Relaxed structures from a DFT study of an adlayer of Al(CH3) on Al/Rh-terminated RhAl(110)

They can include metastable forms and reference structures, such as a clean host or a free molecule. Learned potentials proposed many of the starting structures, and made any amorphous part.

A slab (44 Al, 12 C, 36 H and 32 Rh atoms), relaxed in rev-vdW-DF2 with the first 32 atoms held:
124
Lattice="10.3569 0 0 -3.4523 9.7646 0 0 0 25" pbc="T T F"
Rh 0.863 1.221 6
Al 3.452 1.221 6
Rh 6.042 1.221 6
Al 8.631 1.221 6
Al 0 3.662 6
Rh 2.589 3.662 6
Al 5.178 3.662 6
Rh 7.768 3.662 6
Rh -0.863 6.103 6
Al 1.726 6.103 6
Rh 4.315 6.103 6
Al 6.905 6.103 6
Al -1.726 8.544 6
Rh 0.863 8.544 6
Al 3.452 8.544 6
Rh 6.042 8.544 6
Al 0 0 8.114
Rh 2.589 0 8.114
Al 5.178 0 8.114
Rh 7.768 0 8.114
Rh -0.863 2.441 8.114
Al 1.726 2.441 8.114
Rh 4.315 2.441 8.114
Al 6.905 2.441 8.114
Al -1.726 4.882 8.114
Rh 0.863 4.882 8.114
Al 3.452 4.882 8.114
Rh 6.042 4.882 8.114
Rh -2.589 7.324 8.114
Al 0 7.324 8.114
Rh 2.589 7.324 8.114
Al 5.179 7.324 8.114
Rh 0.864 1.219 10.235
Rh 6.023 1.22 10.206
Al 8.646 1.209 10.23
Al 0.021 3.649 10.229
Rh 2.595 3.657 10.236
Rh 7.757 3.666 10.174
Rh -0.871 6.117 10.184
Al 1.735 6.092 10.217
Rh 4.331 6.087 10.233
Al 3.464 8.543 10.223
Rh 6.059 8.533 10.241
Rh 0.851 8.561 10.214
Al 3.436 1.229 10.26
Al 5.163 3.664 10.254
Al 6.887 6.112 10.256
Al -1.74 8.56 10.263
Al 6.94 2.435 12.206
Al -1.725 4.884 12.161
Al -0.029 7.332 12.251
Rh 2.589 7.325 12.316
Al 10.346 0.01 12.424
Rh -0.854 2.441 12.371
Rh 4.305 2.424 12.44
Al 1.715 2.45 12.435
Rh 0.876 4.9 12.365
Al 3.455 4.873 12.413
Al 5.189 7.309 12.389
Al 1.733 9.762 12.35
Rh 4.304 9.76 12.358
Rh 2.592 0.013 12.459
Rh 6.035 4.857 12.454
Rh -2.588 7.331 12.486
Al 1.449 6.38 14.333
Al 8.317 1.49 14.413
Al 5.663 3.194 14.423
Al -0.588 4.121 14.365
Al 7.482 5.652 14.411
Al 3.457 8.449 14.429
Al -1.475 8.426 14.491
Al 3.573 1.159 14.605
H 4.924 6.498 15.321
H 5.803 8.038 15.279
H 0.19 2.472 15.509
H 1.653 3.404 15.47
H 3.184 5.438 15.487
C 4.847 7.571 15.555
H -0.074 0.597 15.769
Al 6.088 0.851 15.764
Al 1.014 8.522 15.784
C 0.641 3.4 15.877
H 4.232 3.716 15.86
C 9.261 0.864 16.075
H 7.133 6.926 16.061
C 2.472 5.63 16.308
C 5.16 3.794 16.449
Al 7.299 3.862 16.353
C -1.939 8.611 16.447
C 2.881 1.684 16.456
Al 0.425 5.414 16.484
C 7.273 5.942 16.523
H 5.353 9.731 16.501
H 1.826 1.44 16.589
H 4.713 7.68 16.644
H -3.019 8.64 16.644
H 2.991 2.732 16.739
H 2.824 6.518 16.843
H 9.328 1.603 16.883
H 5.079 4.79 16.896
H -1.521 9.507 16.898
H 0.669 3.216 16.962
H 2.606 4.76 16.976
H -1.528 7.774 17.01
H 8.226 6.017 17.056
H 3.452 1.113 17.203
H 5.043 3.032 17.23
H 6.459 5.945 17.262
C 6.54 0.728 17.711
C 0.91 8.383 17.79
H 7.476 1.235 17.948
H 3.24 9.429 17.941
H 0.056 7.801 18.144
H 1.818 7.947 18.233
H 0.796 9.383 18.227
C 7.772 3.56 18.261
H 5.763 1.104 18.393
C 0.119 5.385 18.439
H 8.621 2.898 18.478
H 7.983 4.533 18.722
H 6.894 3.14 18.77
H 0.003 4.345 18.777
H -0.724 5.958 18.844
H 1.032 5.79 18.901

A slab (32 Al and 32 Rh atoms), relaxed in rev-vdW-DF2 with the first 32 atoms held:
64
Lattice="10.3569 0 0 -3.4523 9.7646 0 0 0 25" pbc="T T F"
Rh 0.863 1.221 6
Al 3.452 1.221 6
Rh 6.042 1.221 6
Al 8.631 1.221 6
Al 0 3.662 6
Rh 2.589 3.662 6
Al 5.178 3.662 6
Rh 7.768 3.662 6
Rh -0.863 6.103 6
Al 1.726 6.103 6
Rh 4.315 6.103 6
Al 6.905 6.103 6
Al -1.726 8.544 6
Rh 0.863 8.544 6
Al 3.452 8.544 6
Rh 6.042 8.544 6
Al 0 0 8.114
Rh 2.589 0 8.114
Al 5.178 0 8.114
Rh 7.768 0 8.114
Rh -0.863 2.441 8.114
Al 1.726 2.441 8.114
Rh 4.315 2.441 8.114
Al 6.905 2.441 8.114
Al -1.726 4.882 8.114
Rh 0.863 4.882 8.114
Al 3.452 4.882 8.114
Rh 6.042 4.882 8.114
Rh -2.589 7.324 8.114
Al 0 7.324 8.114
Rh 2.589 7.324 8.114
Al 5.179 7.324 8.114
Rh 0.863 1.221 10.187
Al 3.453 1.221 10.248
Rh 6.042 1.22 10.187
Al 8.631 1.22 10.248
Al 0 3.662 10.248
Rh 2.589 3.662 10.187
Al 5.178 3.662 10.248
Rh 7.768 3.661 10.187
Rh -0.863 6.103 10.187
Al 1.726 6.103 10.248
Rh 4.315 6.103 10.187
Al 6.904 6.103 10.248
Al -1.726 8.544 10.248
Rh 0.863 8.544 10.187
Al 3.452 8.544 10.248
Rh 6.042 8.544 10.187
Rh 2.589 0 12.253
Rh 7.768 0 12.253
Rh -0.863 2.441 12.253
Rh 4.316 2.442 12.253
Rh 0.863 4.883 12.253
Rh 6.041 4.882 12.252
Rh -2.589 7.324 12.252
Rh 2.589 7.323 12.253
Al 0 0 12.439
Al 5.178 0 12.438
Al 1.726 2.441 12.439
Al 6.904 2.441 12.439
Al -1.726 4.882 12.439
Al 3.452 4.882 12.439
Al 0 7.324 12.439
Al 5.178 7.323 12.439
